Relaxed structures: Sc2FeC2

In Sc2FeC2, one Fe atom in 6 was replaced by Mn, Ni or Ru. All runs used one cell of 30 atoms, in which the atoms and the lattice relaxed.

Sc2FeC2 (C2/m), spin-polarized, relaxed in PBEsol:
{"group": "C2/m", "cell": {"a": 10.143, "b": 4.606, "c": 6.203, "beta": 119.42}, "sites": [["C", "4i", 0.0171, 0.5, 0.2867], ["C", "4i", 0.1798, 0, 0.1021], ["Fe", "4i", 0.1321, 0.5, 0.6292], ["Sc", "4i", 0.0336, 0, 0.2731], ["Sc", "4i", 0.178, 0.5, 0.1078]]}

Mn substituting for Fe in Sc2FeC2 (C2/m), 1 in 6, spin-polarized, relaxed in PBEsol:
30
Lattice="-3.0558 0 5.3924 5.0757 6.9137 0.0214 -5.0757 6.9137 -0.0214" pbc="T T T"
Sc -3.602 4.599 0.57
C 1.514 4.616 0.562
C -3.559 6.914 0.558
Sc 1.47 6.914 0.586
Sc -3.602 9.228 0.57
C 1.514 9.212 0.562
C -0.703 2.305 1.546
Sc -0.5 4.615 1.469
Sc -5.578 6.914 1.459
C -0.715 6.914 1.533
Sc -0.5 9.213 1.469
C -0.703 11.522 1.546
Fe -2.475 2.3 1.997
Mn -2.474 6.914 1.991
Fe -2.475 11.528 1.997
Fe -0.58 2.298 3.397
Fe -0.565 6.914 3.41
Fe -0.58 11.53 3.397
C -2.362 6.914 3.849
C -2.349 2.298 3.851
Sc -2.555 4.607 3.92
Sc 2.511 6.914 3.931
Sc -2.555 9.22 3.92
C -2.349 11.53 3.851
C -4.57 4.607 4.826
Sc 0.544 4.611 4.825
Sc -4.52 6.914 4.784
C -4.57 9.221 4.826
Sc 0.544 9.217 4.825
C 0.511 6.914 4.858

Mn substituting for Fe in Sc2FeC2 (C2/m), 1 in 6, spin-polarized, relaxed in r2SCAN (doubtful):
30
Lattice="-3.078 0 5.4845 5.1333 7.0014 0.0335 -5.1333 7.0014 -0.0335" pbc="T T T"
Sc -3.626 4.653 0.557
C 1.527 4.673 0.566
C -3.602 7.001 0.584
Sc 1.484 7.001 0.558
C 1.527 9.33 0.566
Sc -3.626 9.35 0.557
Sc -0.487 4.677 1.455
Sc -5.647 7.001 1.455
C -0.725 7.001 1.523
Sc -0.487 9.326 1.455
C -0.697 2.342 1.607
C -0.697 11.661 1.607
Fe -2.516 2.324 2.047
Mn -2.486 7.001 2.016
Fe -2.516 11.679 2.047
Fe -0.521 7.001 3.446
Fe -0.599 2.331 3.451
Fe -0.599 11.672 3.451
C -2.359 2.325 3.934
C -2.381 7.001 3.885
C -2.359 11.678 3.934
Sc -2.574 4.664 4.011
Sc -2.574 9.339 4.011
Sc 2.536 7.001 4.059
C -4.615 4.66 4.875
Sc 0.551 4.675 4.949
Sc -4.577 7.001 4.857
C -4.615 9.343 4.875
Sc 0.551 9.328 4.949
C 0.537 7.001 4.981

Ni substituting for Fe in Sc2FeC2 (C2/m), 1 in 6, spin-polarized, relaxed in PBEsol:
30
Lattice="-3.0764 0 5.4164 5.0746 6.9051 0.0014 -5.0746 6.9051 -0.0014" pbc="T T T"
C -3.587 6.905 0.476
Sc -3.602 4.618 0.559
C 1.512 4.592 0.552
Sc 1.502 6.905 0.606
Sc -3.602 9.193 0.559
C 1.512 9.218 0.552
Sc -0.486 4.599 1.487
Sc -5.531 6.905 1.451
Sc -0.486 9.211 1.487
C -0.707 2.298 1.552
C -0.639 6.905 1.594
C -0.707 11.512 1.552
Fe -2.474 2.327 1.997
Ni -2.526 6.905 2.032
Fe -2.474 11.483 1.997
Fe -0.593 2.322 3.406
Fe -0.638 6.905 3.4
Fe -0.593 11.488 3.406
C -2.373 2.323 3.841
C -2.373 11.487 3.841
Sc -2.591 4.618 3.948
C -2.354 6.905 3.924
Sc 2.503 6.905 3.94
Sc -2.591 9.192 3.948
Sc 0.513 4.596 4.83
C 0.484 6.905 4.838
Sc 0.513 9.214 4.83
C -4.593 4.613 4.878
Sc -4.572 6.905 4.889
C -4.593 9.197 4.878

Ni substituting for Fe in Sc2FeC2 (C2/m), 1 in 6, spin-polarized, relaxed in r2SCAN (doubtful):
30
Lattice="-3.0978 0 5.5211 5.1354 6.9954 0.0159 -5.1354 6.9954 -0.0159" pbc="T T T"
Sc -3.628 4.68 0.549
C -3.631 6.995 0.493
Sc -3.628 9.311 0.549
C 1.536 4.652 0.572
Sc 1.527 6.995 0.581
C 1.536 9.339 0.572
Sc -5.611 6.995 1.437
Sc -0.477 4.659 1.47
Sc -0.477 9.331 1.47
C -0.685 2.33 1.569
C -0.647 6.995 1.619
C -0.685 11.661 1.569
Fe -2.496 2.346 2.048
Fe -2.496 11.645 2.048
Ni -2.545 6.995 2.064
Fe -0.648 6.995 3.446
Fe -0.589 2.345 3.472
Fe -0.589 11.646 3.472
C -2.411 2.341 3.942
C -2.411 11.649 3.942
C -2.39 6.995 3.962
Sc -2.612 4.666 4.058
Sc 2.533 6.995 4.078
Sc -2.612 9.325 4.058
C 0.479 6.995 4.934
C -4.625 4.672 4.958
Sc 0.53 4.662 4.964
Sc -4.623 6.995 4.998
C -4.625 9.318 4.958
Sc 0.53 9.329 4.964

Ru substituting for Fe in Sc2FeC2 (C2/m), 1 in 6, spin-polarized, relaxed in PBEsol:
30
Lattice="-3.043 0 5.4205 5.0847 6.914 0.0386 -5.0847 6.914 -0.0386" pbc="T T T"
C -3.637 6.914 0.421
Sc -3.61 4.61 0.535
Sc -3.61 9.218 0.535
C 1.527 4.602 0.591
Sc 1.492 6.914 0.64
C 1.527 9.226 0.591
Sc -5.604 6.914 1.415
C -0.702 2.31 1.548
Sc -0.504 4.615 1.47
Sc -0.504 9.213 1.47
C -0.702 11.518 1.548
C -0.649 6.914 1.567
Fe -2.466 2.307 2.005
Ru -2.548 6.914 2.024
Fe -2.466 11.521 2.005
Fe -0.558 2.305 3.404
Fe -0.557 6.914 3.447
Fe -0.558 11.524 3.404
C -2.332 2.312 3.854
Sc 2.519 6.914 3.938
C -2.332 11.516 3.854
Sc -2.536 4.612 3.965
C -2.314 6.914 3.989
Sc -2.536 9.216 3.965
C -4.565 4.608 4.843
Sc -4.504 6.914 4.816
C -4.565 9.22 4.843
Sc 0.564 4.604 4.865
C 0.521 6.914 4.892
Sc 0.564 9.224 4.865

Ru substituting for Fe in Sc2FeC2 (C2/m), 1 in 6, spin-polarized, relaxed in r2SCAN (doubtful):
30
Lattice="-3.0645 0 5.5282 5.1458 7.0143 0.0536 -5.1458 7.0143 -0.0536" pbc="T T T"
Sc -3.637 4.673 0.526
C -3.657 7.014 0.451
Sc -3.637 9.356 0.526
C 1.546 4.667 0.607
Sc 1.519 7.014 0.601
C 1.546 9.361 0.607
Sc -5.674 7.014 1.388
Sc -0.498 4.679 1.457
Sc -0.498 9.35 1.457
C -0.69 2.359 1.567
C -0.665 7.014 1.567
C -0.69 11.669 1.567
Fe -2.499 2.324 2.059
Ru -2.555 7.014 2.062
Fe -2.499 11.705 2.059
Fe -0.557 2.324 3.474
Fe -0.52 7.014 3.484
Fe -0.557 11.704 3.474
C -2.371 2.344 3.965
C -2.343 7.014 4.021
C -2.371 11.684 3.965
Sc -2.566 4.669 4.074
Sc 2.537 7.014 4.084
Sc -2.566 9.359 4.074
C -4.6 4.673 4.929
Sc -4.562 7.014 4.918
C -4.6 9.355 4.929
Sc 0.581 4.676 5.005
C 0.537 7.014 5.021
Sc 0.581 9.353 5.005
